Relaxed structures from a DFT study of interstitial H near the interface of orthorhombic Hf0.5Zr0.5O2(100) on amorphous SiO2

They can include metastable forms and reference structures, such as a clean host or a free molecule. Learned potentials proposed many of the starting structures, and made any amorphous part.

A periodic cell (HHf25O174Si37Zr25, charge -1), relaxed in HSE06:
262
Lattice="11.3069 0 0 0.0483 11.343 0 0 0 25.8547" pbc="T T T"
O 9.682 7.946 0.045
O 6.421 1.148 0.148
O 11.208 10.21 0.07
O 2.866 5.98 0.158
O 4.933 7.623 0.235
O 0.338 6.746 0.324
O 7.244 8.808 0.305
O 9.317 1.887 0.388
O 4.908 4.161 0.383
O 2.455 10.908 0.385
Zr 9.083 4.037 0.906
Zr 2.407 1.807 0.963
Hf 1.072 4.944 0.967
Hf 3.583 9.293 1.074
Zr 6.871 10.775 1.147
Zr 11.304 8.55 1.223
Hf 5.931 2.808 1.331
Zr 4.633 5.832 1.311
Hf 8.226 7.361 1.43
Hf 10.446 0.553 1.453
O 4.215 1.643 1.815
O 10.9 3.693 1.858
O 6.576 6.181 1.877
O 1.875 8.441 1.898
O 8.769 10.696 1.879
O 5.386 10.078 2.362
O 0.924 1.061 2.459
O 7.682 3.337 2.467
O 2.003 3.384 2.455
O 8.878 5.602 2.607
O 9.922 7.907 2.582
O 6.503 1.027 2.72
O 3.174 5.573 2.658
O 4.164 7.908 2.671
O 11.04 10.191 2.711
O 0.698 6.144 2.945
O 5.273 4.072 3.01
O 3.038 10.717 3.021
O 9.798 1.601 3.134
O 7.522 8.552 3.059
Zr 4.625 0.5 3.574
Zr 0.24 2.829 3.612
Zr 2.424 7.312 3.619
Zr 7.057 5.112 3.651
Zr 9.25 9.673 3.734
Hf 5.667 8.586 3.949
Hf 7.947 1.805 4.022
Hf 3.427 4.056 4.009
Hf 10.294 6.285 4.018
Hf 1.268 10.86 3.976
O 3.52 1.964 4.473
O 10.347 4.23 4.539
O 5.823 6.527 4.495
O 1.268 8.782 4.518
O 8.105 11.096 4.564
O 0.52 1.26 5.027
O 5.076 10.338 5.016
O 7.299 3.552 5.075
O 2.761 5.8 5.122
O 9.583 8.07 5.083
O 1.684 3.531 5.24
O 8.472 5.812 5.238
O 6.195 1.29 5.335
O 3.951 8.072 5.269
O 10.722 10.36 5.28
O 4.684 4.25 5.72
O 0.197 6.521 5.722
O 6.964 8.821 5.698
O 2.478 11.073 5.717
O 9.179 2.022 5.767
Zr 2.315 1.781 6.269
Zr 9.108 4.073 6.298
Zr 4.58 6.335 6.269
Zr 0.079 8.614 6.266
Zr 6.856 10.883 6.281
Hf 10.369 0.619 6.6
Hf 8.124 7.42 6.591
Hf 3.658 9.668 6.6
Hf 5.859 2.874 6.657
Hf 1.368 5.122 6.651
O 6.424 6.237 7.123
O 1.925 8.566 7.143
O 4.134 1.746 7.195
O 10.945 3.985 7.182
O 8.675 10.842 7.195
O 0.822 1.131 7.589
O 7.624 3.435 7.729
O 3.144 5.659 7.694
O 9.892 7.957 7.654
O 5.401 10.237 7.653
O 8.773 5.689 7.849
O 11.035 10.212 7.827
O 1.989 3.39 7.942
O 4.272 7.982 7.873
O 6.52 1.161 7.986
O 0.759 6.273 8.342
O 7.523 8.573 8.338
O 9.774 1.761 8.429
O 5.245 3.965 8.423
O 3.07 10.828 8.371
Zr 0.176 2.883 8.94
Zr 6.937 5.224 8.907
Zr 2.499 7.433 8.87
Zr 9.226 9.739 8.879
Zr 4.738 0.641 8.951
Hf 1.222 10.823 9.136
Hf 10.211 6.423 9.176
Hf 7.931 1.932 9.346
Hf 3.422 4.045 9.339
Hf 5.703 8.711 9.281
O 5.703 6.619 9.691
O 1.217 8.772 9.66
O 10.318 4.361 9.83
O 3.543 1.974 9.999
O 8.311 11.286 9.988
O 0.65 1.217 10.095
O 9.604 8.162 10.237
O 5.175 10.476 10.241
O 2.733 5.833 10.256
O 7.303 3.714 10.413
O 8.414 5.981 10.399
O 10.719 10.384 10.359
O 6.2 1.463 10.635
O 1.606 3.548 10.626
O 3.892 8.211 10.554
O 7.019 8.97 10.95
O 4.662 4.318 11.048
O 11.317 6.564 11.011
O 9.159 2.225 11.143
O 2.273 10.851 11.118
Zr 4.456 6.415 11.441
Zr 0.124 8.675 11.439
Zr 2.174 1.557 11.502
Zr 9.043 4.288 11.485
Hf 9.968 0.418 11.654
Zr 6.735 10.976 11.679
Hf 1.23 5.271 11.843
Hf 8.23 7.57 11.826
Hf 5.902 3.057 12.098
O 6.383 6.395 12.153
O 1.808 8.256 12.298
Hf 3.343 9.51 12.309
O 10.859 4.002 12.514
O 0.262 1.493 12.591
O 8.447 11.14 12.601
O 2.997 5.832 12.827
O 9.883 8.2 12.88
O 10.955 10.346 12.936
O 3.449 1.004 12.97
O 8.774 5.818 12.984
O 6.066 1.282 13.136
O 5.153 10.409 13.079
O 7.442 3.826 13.226
O 4.614 7.754 13.181
O 1.882 3.287 13.266
Si 0.272 2.875 13.4
O 7.289 8.3 13.53
O 4.52 3.428 13.567
Si 6.105 7.257 13.564
Si 4.773 0.52 13.776
O 0.792 5.859 13.766
Si 10.322 9.299 14.011
Si 7.803 5.173 14.132
O 2.701 9.868 14.183
Si 2.265 6.137 14.314
Si 3.154 3.52 14.374
O 6.481 6.039 14.608
O 0.288 8.746 14.82
O 11.028 2.678 14.857
O 9.191 9.623 15.121
O 2.884 4.9 15.163
O 2.507 7.451 15.198
Si 1.858 8.942 15.18
O 4.737 0.673 15.404
O 2.844 2.365 15.471
O 8.682 5.003 15.475
O 0.34 0.305 15.996
Si 11.041 1.78 16.195
Si 4.079 1.831 16.359
O 9.479 7.376 16.449
O 5.038 3.145 16.52
O 9.487 1.596 16.591
Si 9.186 8.968 16.616
Si 9.379 5.789 16.716
O 1.762 9.56 16.698
O 10.775 5.037 17.054
Si 0.526 10.5 17.155
O 0.513 2.657 17.307
O 7.465 3.068 17.322
O 7.757 9.187 17.404
O 10.427 9.692 17.386
Si 6.005 3.582 17.737
O 3.651 1.402 17.868
Si 8.675 2.172 17.857
Si 11.05 3.831 18.114
O 6.054 5.163 18.106
O 8.589 5.578 18.091
O 0.825 11.329 18.516
O 8.079 0.938 18.687
O 9.704 3.11 18.693
Si 7.039 8.941 18.87
O 5.52 2.764 19.038
Si 7.283 5.828 18.967
O 7.261 7.4 19.232
O 5.43 9.084 19.184
Si 4.221 1.855 19.338
O 0.618 4.344 19.34
O 1.263 6.898 19.7
O 7.768 9.958 19.889
Si 8.421 0.061 19.997
Si 0.288 10.935 19.991
O 4.678 0.546 20.135
O 0.544 9.361 20.059
O 10.041 11.223 20.12
O 3.259 2.664 20.376
O 7.401 5.106 20.391
Si 1.12 5.437 20.385
O 3.067 8.718 20.434
Si 1.53 8.229 20.585
Si 4.674 8.809 20.62
O 2.578 5.079 20.934
O 0.958 0.407 21.163
O 5.021 4.384 21.203
O 7.934 0.87 21.271
Si 3.524 3.896 21.434
O 5.195 7.468 21.363
Si 4.667 0.183 21.721
Si 6.534 4.63 21.664
O 0.144 5.536 21.673
O 5.049 9.958 21.698
O 1.027 7.947 22.1
O 7.188 3.266 22.16
O 3.234 0.421 22.364
Si 7.213 1.69 22.434
O 5.714 1.087 22.541
Si 1.664 0.627 22.586
O 6.475 5.761 22.819
Si 0.43 6.625 22.849
Si 5.458 7.021 22.904
O 3.324 3.638 23.023
O 1.353 2.103 23.17
O 4.078 6.687 23.653
O 10.386 6.757 23.711
O 1.227 10.887 23.696
O 8.07 1.502 23.761
O 6.192 8.186 23.771
O 1.612 6.222 23.851
Si 2.471 2.822 24.145
Si 2.822 6.936 24.683
O 3.273 1.708 24.969
O 2.656 8.46 25.184
Si 10.173 6.407 25.299
Si 5.889 8.642 25.276
Si 1.138 11.06 25.287
Si 7.925 1.585 25.362
O 1.85 3.553 25.504
O 10.675 4.769 25.534
H 8.277 11.338 25.483
O 5.2 10.065 25.602
O 7.48 3.227 25.71
O 0.573 1.176 25.8
O 8.626 5.859 25.832

A periodic cell (HHf25O174Si37Zr25, charge -1), relaxed in HSE06:
262
Lattice="11.3069 0 0 0.0483 11.343 0 0 0 25.8547" pbc="T T T"
O 2.788 5.924 0
O 9.641 7.904 0.024
O 4.197 8.031 0.046
O 11.163 10.21 0.054
O 6.704 1.111 0.197
O 0.393 6.81 0.217
O 7.276 9.069 0.164
O 9.288 1.884 0.296
O 2.417 10.838 0.306
O 4.852 4.22 0.539
Zr 2.409 1.843 0.97
Zr 9.124 4.111 1.019
Hf 1.106 4.983 0.954
Zr 4.661 6.124 1.014
Hf 7.912 7.33 1.134
Zr 11.263 8.536 1.227
Zr 6.825 10.728 1.27
Hf 5.887 2.847 1.428
Hf 3.656 9.59 1.355
Hf 10.445 0.605 1.466
O 4.23 1.582 1.792
O 1.914 8.478 1.8
O 8.796 10.781 1.785
O 10.94 3.681 1.861
O 6.454 6.078 2.086
O 2.047 3.442 2.446
O 0.954 1.097 2.468
O 7.723 3.327 2.483
O 5.361 10.189 2.539
O 3.358 5.643 2.593
O 8.863 5.611 2.572
O 9.924 7.931 2.584
O 4.245 7.977 2.669
O 11.034 10.24 2.693
O 6.488 1.085 2.779
O 0.731 6.165 2.873
O 7.458 8.648 2.891
O 9.812 1.635 3.131
O 3.032 10.777 3.068
O 5.341 3.803 3.21
Zr 2.471 7.322 3.543
Zr 0.277 2.866 3.632
Zr 4.676 0.6 3.699
Zr 7.05 5.098 3.709
Zr 9.24 9.661 3.663
Hf 7.968 1.822 4.035
Hf 3.466 4.115 3.966
Hf 10.27 6.328 3.961
Hf 5.702 8.601 4.019
Hf 1.244 10.889 3.999
O 3.472 2.004 4.487
O 10.348 4.247 4.516
O 1.284 8.788 4.476
O 8.096 11.096 4.537
O 5.87 6.565 4.582
O 0.518 1.291 5.037
O 7.329 3.542 5.137
O 2.769 5.844 5.078
O 9.563 8.094 5.057
O 5.074 10.37 5.078
O 1.687 3.577 5.229
O 8.499 5.824 5.233
O 6.173 1.305 5.348
O 3.964 8.102 5.272
O 10.732 10.371 5.263
O 0.188 6.538 5.681
O 7.005 8.853 5.689
O 2.468 11.097 5.734
O 9.197 2.025 5.776
O 4.679 4.291 5.754
Zr 0.09 8.618 6.231
Zr 2.316 1.825 6.28
Zr 9.128 4.085 6.302
Zr 4.583 6.362 6.28
Zr 6.87 10.908 6.299
Hf 10.384 0.624 6.603
Hf 1.369 5.156 6.622
Hf 8.139 7.427 6.594
Hf 3.657 9.695 6.612
Hf 5.862 2.911 6.674
O 6.436 6.262 7.149
O 1.922 8.577 7.132
O 4.14 1.762 7.201
O 10.964 4 7.173
O 8.688 10.862 7.197
O 0.829 1.147 7.592
O 9.902 7.972 7.638
O 3.132 5.683 7.684
O 5.419 10.25 7.671
O 7.636 3.457 7.752
O 8.787 5.704 7.848
O 11.044 10.223 7.821
O 1.998 3.408 7.934
O 4.272 8.002 7.878
O 6.532 1.179 7.986
O 0.755 6.293 8.326
O 7.533 8.589 8.336
O 9.784 1.779 8.433
O 5.25 3.987 8.433
O 3.081 10.839 8.381
Zr 0.186 2.899 8.937
Zr 6.948 5.245 8.915
Zr 2.497 7.448 8.865
Zr 9.239 9.75 8.874
Zr 4.75 0.656 8.957
Hf 1.227 10.836 9.131
Hf 10.22 6.44 9.175
Hf 7.943 1.951 9.349
Hf 3.423 4.061 9.337
Hf 5.709 8.728 9.287
O 5.706 6.638 9.697
O 1.218 8.783 9.659
O 10.325 4.377 9.833
O 3.555 1.992 10.003
O 8.326 11.3 9.993
O 0.668 1.233 10.083
O 2.732 5.849 10.249
O 9.61 8.176 10.235
O 5.174 10.491 10.254
O 7.305 3.728 10.424
O 8.419 5.996 10.403
O 10.729 10.398 10.358
O 6.207 1.475 10.629
O 1.613 3.562 10.625
O 3.894 8.228 10.555
O 4.663 4.337 11.046
O 11.325 6.579 11.01
O 7.025 8.985 10.953
O 9.163 2.238 11.148
O 2.276 10.862 11.117
Zr 4.457 6.432 11.437
Zr 0.132 8.69 11.44
Zr 2.181 1.564 11.498
Zr 9.044 4.302 11.49
Hf 9.96 0.424 11.65
Zr 6.737 10.99 11.682
Hf 1.229 5.279 11.841
Hf 8.233 7.583 11.83
Hf 5.9 3.071 12.088
O 6.385 6.412 12.153
O 1.815 8.275 12.301
Hf 3.351 9.528 12.309
O 10.857 4.01 12.518
O 0.268 1.496 12.565
O 8.446 11.151 12.609
O 2.997 5.838 12.821
O 9.887 8.209 12.881
O 10.952 10.358 12.94
O 3.45 1.004 12.974
O 8.772 5.828 12.993
O 6.067 1.297 13.128
O 5.163 10.42 13.09
O 7.434 3.838 13.223
O 4.614 7.769 13.178
O 1.871 3.288 13.275
Si 0.263 2.867 13.391
O 7.291 8.312 13.534
O 4.513 3.436 13.555
Si 6.104 7.273 13.563
Si 4.78 0.534 13.779
O 0.792 5.87 13.762
Si 10.326 9.307 14.015
Si 7.79 5.181 14.132
O 2.708 9.881 14.187
Si 2.266 6.144 14.308
Si 3.151 3.53 14.369
O 6.47 6.052 14.607
O 10.98 2.617 14.825
O 0.296 8.752 14.817
O 9.199 9.626 15.133
O 2.883 4.908 15.159
O 2.518 7.456 15.188
Si 1.867 8.945 15.175
O 4.756 0.701 15.407
O 2.855 2.378 15.471
O 8.65 4.993 15.483
O 0.31 0.254 16.007
Si 11.007 1.729 16.17
Si 4.098 1.863 16.357
O 9.472 7.359 16.423
O 5.057 3.18 16.516
O 9.46 1.564 16.599
Si 9.187 8.948 16.619
Si 9.373 5.777 16.71
O 1.774 9.538 16.702
O 10.772 5.013 17.004
O 0.51 2.612 17.249
Si 0.526 10.455 17.168
O 7.481 3.1 17.33
O 7.767 9.17 17.42
O 10.434 9.64 17.406
Si 6.021 3.626 17.733
O 3.663 1.447 17.866
Si 8.675 2.185 17.862
Si 11.077 3.804 18.051
O 6.086 5.207 18.104
O 8.624 5.597 18.115
O 0.836 11.247 18.546
O 8.053 0.982 18.718
O 9.738 3.109 18.674
Si 7.034 8.941 18.881
O 5.525 2.825 19.04
Si 7.314 5.842 18.992
O 5.413 9.055 19.137
O 0.724 4.308 19.218
Si 4.229 1.91 19.332
O 7.297 7.413 19.289
O 1.263 6.883 19.634
O 7.709 10.002 19.897
Si 8.397 0.087 20.012
Si 0.26 10.897 20.018
O 4.689 0.598 20.119
O 10.014 11.213 20.104
O 0.476 9.323 20.189
Si 1.109 5.41 20.297
O 3.272 2.709 20.375
O 7.412 5.074 20.397
O 3.023 8.728 20.39
Si 1.512 8.176 20.584
Si 4.635 8.807 20.568
O 2.525 5.081 20.971
O 0.924 0.415 21.165
O 5.016 4.449 21.244
O 7.961 0.92 21.301
O 5.128 7.469 21.322
Si 3.523 3.927 21.453
O 11.308 5.474 21.484
O 5.017 9.974 21.616
Si 4.65 0.193 21.69
Si 6.536 4.688 21.699
O 1.078 7.759 22.093
O 3.216 0.416 22.343
O 7.141 3.304 22.255
Si 7.187 1.71 22.449
O 5.705 1.075 22.534
Si 1.648 0.626 22.578
Si 0.37 6.43 22.748
O 6.529 5.892 22.784
Si 5.414 7.082 22.882
O 3.352 3.593 23.029
O 1.347 2.095 23.18
O 1.542 5.78 23.646
O 4.069 6.482 23.558
O 10.384 6.665 23.67
O 5.844 8.407 23.707
O 1.198 10.883 23.685
O 8.027 1.482 23.811
Si 2.475 2.804 24.15
Si 2.693 6.669 24.408
H 2.226 8.055 24.408
O 3.281 1.69 24.976
Si 7.892 1.945 25.331
Si 10.199 6.404 25.285
Si 5.745 8.569 25.338
Si 1.08 11.071 25.276
O 1.855 3.517 25.52
O 10.727 4.785 25.591
O 7.419 3.438 25.723
O 0.567 1.19 25.809
O 8.671 5.79 25.799
O 6.273 6.999 25.77
O 5.209 10.131 25.842
